Computed properties of Hf2CTe (P63/mmc)

Hf2CTe was derived from Hf2CSe (P63/mmc; itself a constructed crystal) by replacing Se by Te.

Method
r2SCAN: meta-GGA DFT (VASP), gave the structure
PBEsol: plane-wave DFT (VASP), relaxed for itself
PET-MAD-S 1.6: machine-learned potential, relaxed for itself

Computing times, on virtual CPUs of a shared Intel Xeon server
Method | k-points | One run
r2SCAN (VASP) | 12×12×3 | not given
r2SCAN (GPAW) | 12×12×3 | 3.7 min on 4 CPUs
PBEsol (VASP) | 12×12×3 | not given
rSCAN (GPAW) | 12×12×3 | 3.1 min on 4 CPUs
OFR2 (VASP) | 12×12×3 | not given
HSE06 (VASP) | 12×12×4 | not given
PET-MAD-S 1.6 | n/a | under 1 s on 1 CPU
One run is the wall time to compute the 8-atom cell from scratch, at fixed geometry with those k-points, plus any analysis of its bands, orbitals and charges, which differs between methods. HSE06 (VASP) takes its exact exchange from every second k-point along each axis.

The formation energy's elemental references include diamond-cubic C. The density of states is a broadened average over interpolated bands, and can be 20% or more from the value at the Fermi level itself.

Structure
The crystal is hexagonal (P63/mmc). Its primitive cell in POSCAR format:
Hf2CTe
1.0
-1.7577 -3.0444 0
3.5153 0 0
0 0 13.07
C Te Hf
2 2 4
Direct
0 0 0
0 0 0.5
0.3333 0.6667 0.25
0.6667 0.3333 0.75
0.3333 0.6667 0.5874
0.6667 0.3333 0.4126
0.6667 0.3333 0.0874
0.3333 0.6667 0.9126

Properties
Property | Method and value
Formation energy (eV/atom) | r2SCAN gives −0.988, PBEsol gives −0.940, PET-MAD-S 1.6 gives −0.988
Volume per atom (Å³) | r2SCAN gives 17.48, PBEsol gives 17.04, PET-MAD-S 1.6 gives 17.42
Bulk modulus (GPa) | r2SCAN gives 153, PBEsol gives 158, PET-MAD-S 1.6 gives 140
Density of states at E_F (states/eV per atom) | r2SCAN gives 0.20, PBEsol gives 0.21
Shear modulus (GPa) | r2SCAN gives 105, PBEsol gives 108, PET-MAD-S 1.6 gives 104
Debye temperature from elasticity (K) | r2SCAN gives 379, PBEsol gives 383, PET-MAD-S 1.6 gives 377

It has no band gap in r2SCAN, and the states at the Fermi level are mainly Hf d. It has none in HSE06 either.

Stability
At 0 K, PBEsol finds no imaginary vibration at the zone centre.